Relaxed structures: Pm-3m RuAl(100) on P63/m Si3N4(10-10)

5 cells of RuAl(100) on 2 of Si3N4(10-10), with [010] along [0001]; the film is strained by +2.0% and −2.5% in the plane and +0.5% along its normal. The learned potential PET-MAD placed the film on the substrate, for up to three pairs of terminations. DFT then relaxed up to 6 Å on each side of the interface, with the rest of the substrate held and the rest of the film rigid, and the same atoms of each slab alone.

The strained slab of Pm-3m RuAl(100) alone (20 Al and 20 Ru atoms), relaxed in r2SCAN+rVV10:
40
Lattice="2.9027 0 0 0 15.1942 0 0 0 24" pbc="T T F"
Ru 2.182 5.332 6.936
Ru 2.182 8.808 6.938
Ru 2.182 11.392 6.938
Ru 2.181 14.87 6.936
Ru 2.182 2.501 7.033
Al 0.73 7.051 8.261
Al 0.73 13.15 8.26
Al 0.73 1 8.469
Al 0.73 4.005 8.467
Al 0.73 10.1 8.525
Ru 2.182 5.569 9.823
Ru 2.182 8.535 9.834
Ru 2.182 11.665 9.833
Ru 2.182 14.63 9.823
Ru 2.182 2.503 9.898
Al 0.73 10.1 11.331
Al 0.73 0.956 11.354
Al 0.73 4.05 11.354
Al 0.73 7.057 11.353
Al 0.73 13.142 11.354
Ru 2.182 2.503 12.814
Ru 2.182 5.542 12.814
Ru 2.182 8.58 12.814
Ru 2.182 11.619 12.814
Ru 2.182 14.658 12.814
Al 0.731 0.983 14.269
Al 0.731 4.022 14.269
Al 0.731 7.061 14.269
Al 0.731 10.1 14.269
Al 0.731 13.139 14.269
Ru 2.182 2.501 15.825
Ru 2.182 5.54 15.825
Ru 2.182 8.579 15.825
Ru 2.182 11.618 15.825
Ru 2.182 14.657 15.825
Al 0.731 0.985 17.099
Al 0.731 4.024 17.099
Al 0.731 7.062 17.099
Al 0.731 10.101 17.099
Al 0.731 13.14 17.099

The interface (20 Al, 48 N, 20 Ru and 36 Si atoms), relaxed in r2SCAN+rVV10:
124
Lattice="2.9027 0 0 0 15.1942 0 0 0 43.2" pbc="T T F"
N 2.179 3.792 6.671
N 2.179 11.389 6.671
N 2.175 6.566 6.789
N 2.175 14.164 6.789
Si 0.724 7.366 6.85
Si 0.724 14.963 6.85
N 0.725 1.39 6.973
N 0.725 8.987 6.973
Si 2.177 2.332 7.377
Si 2.177 9.929 7.377
Si 2.178 5.009 7.745
Si 2.178 12.606 7.745
N 0.726 5.274 8.7
N 0.726 12.871 8.7
N 2.177 2.349 9.134
N 2.177 9.946 9.134
Si 0.726 2.409 10.076
Si 0.726 10.006 10.076
Si 0.724 5.399 10.436
Si 0.724 12.996 10.436
N 2.175 6.233 10.879
N 2.175 13.831 10.879
N 0.725 1.015 11.095
N 0.725 3.803 11.101
N 0.725 8.612 11.095
N 0.725 11.4 11.101
Si 2.177 0.215 11.587
Si 2.177 7.812 11.587
Si 0.726 3.583 12.823
Si 0.726 11.18 12.823
N 2.177 0 13.302
N 2.177 2.776 13.323
N 2.177 7.597 13.302
N 2.177 10.373 13.323
N 0.726 5.169 13.523
N 0.726 12.766 13.523
Si 2.177 6.005 13.973
Si 2.177 13.602 13.973
Si 2.177 1.377 14.345
Si 2.177 8.974 14.345
N 0.726 1.406 15.294
N 0.726 9.003 15.294
N 2.177 6.191 15.696
N 2.177 13.788 15.696
Si 0.726 6.22 16.644
Si 0.726 13.817 16.644
Si 0.726 1.592 17.017
Si 0.726 9.189 17.017
N 2.177 2.428 17.466
N 2.177 10.025 17.466
N 0.726 0 17.688
N 0.726 4.821 17.667
N 0.726 7.597 17.688
N 0.726 12.418 17.667
Si 2.177 4.014 18.167
Si 2.177 11.611 18.167
Si 0.726 7.382 19.402
Si 0.726 14.979 19.402
N 2.177 11.327 19.837
N 2.177 14.161 19.837
N 2.177 3.791 19.919
N 2.177 6.564 19.883
N 0.726 1.349 20.184
N 0.726 8.932 20.199
Si 2.177 2.2 20.647
Si 2.177 9.788 20.62
Si 2.177 12.734 20.781
Si 2.177 5.194 20.944
N 0.726 12.73 21.667
N 0.726 5.274 21.91
N 2.177 10.116 22.342
N 2.177 2.393 22.397
Si 0.725 10.348 23.289
Si 0.726 13.171 23.288
Si 0.725 2.519 23.376
N 2.177 14.089 23.509
Si 0.726 5.496 23.638
N 2.177 6.458 24.081
N 0.725 11.77 24.247
N 0.725 3.931 24.36
N 0.725 1.08 24.494
N 0.725 9.005 24.477
Si 2.177 0.017 24.777
Si 2.177 8.044 24.956
Al 0.725 12.496 26.062
Al 0.725 3.764 26.267
Al 0.725 9.847 26.368
Al 0.725 1.07 26.497
Al 0.725 6.434 26.629
Ru 2.176 14.36 27.115
Ru 2.176 8.174 27.465
Ru 2.176 11.29 27.712
Ru 2.176 2.332 27.855
Ru 2.176 5.108 27.905
Al 0.725 12.927 29.059
Al 0.725 0.599 29.151
Al 0.725 9.72 29.19
Al 0.725 6.769 29.29
Al 0.725 3.688 29.434
Ru 2.176 14.316 30.648
Ru 2.176 8.281 30.698
Ru 2.176 11.328 30.674
Ru 2.176 2.109 30.762
Ru 2.176 5.245 30.794
Al 0.725 0.658 32.192
Al 0.725 3.697 32.192
Al 0.725 6.736 32.192
Al 0.725 9.774 32.192
Al 0.725 12.813 32.192
Ru 2.177 2.178 33.687
Ru 2.177 5.217 33.687
Ru 2.177 8.256 33.687
Ru 2.177 11.294 33.687
Ru 2.177 14.333 33.687
Al 0.726 0.659 35.16
Al 0.726 3.698 35.16
Al 0.726 6.737 35.16
Al 0.726 9.775 35.16
Al 0.726 12.814 35.16
Ru 2.178 2.178 36.562
Ru 2.178 5.217 36.562
Ru 2.178 8.256 36.562
Ru 2.178 11.295 36.562
Ru 2.178 14.334 36.562

The strained slab of Pm-3m RuAl(100) alone (20 Al and 20 Ru atoms), relaxed in r2SCAN+rVV10:
40
Lattice="2.9027 0 0 0 15.1942 0 0 0 24" pbc="T T F"
Al 0.723 0.675 6.951
Al 0.723 3.714 6.951
Al 0.723 6.753 6.951
Al 0.723 9.791 6.951
Al 0.723 12.83 6.951
Ru 2.174 2.194 8.192
Ru 2.174 5.233 8.192
Ru 2.174 8.272 8.192
Ru 2.174 11.311 8.192
Ru 2.174 14.35 8.192
Al 0.722 0.675 9.754
Al 0.722 3.714 9.754
Al 0.722 6.753 9.754
Al 0.722 9.792 9.754
Al 0.722 12.83 9.754
Ru 2.174 2.194 11.233
Ru 2.174 5.233 11.233
Ru 2.174 8.272 11.233
Ru 2.174 11.311 11.233
Ru 2.174 14.35 11.233
Al 0.722 0.675 12.697
Al 0.722 3.714 12.697
Al 0.722 6.753 12.697
Al 0.722 9.791 12.697
Al 0.722 12.83 12.697
Ru 2.175 2.195 14.192
Ru 2.175 5.234 14.192
Ru 2.175 8.273 14.192
Ru 2.175 11.311 14.192
Ru 2.175 14.35 14.192
Al 0.724 0.676 15.665
Al 0.724 3.715 15.665
Al 0.724 6.754 15.665
Al 0.724 9.792 15.665
Al 0.724 12.831 15.665
Ru 2.175 2.195 17.067
Ru 2.175 5.234 17.067
Ru 2.175 8.273 17.067
Ru 2.175 11.312 17.067
Ru 2.175 14.351 17.067
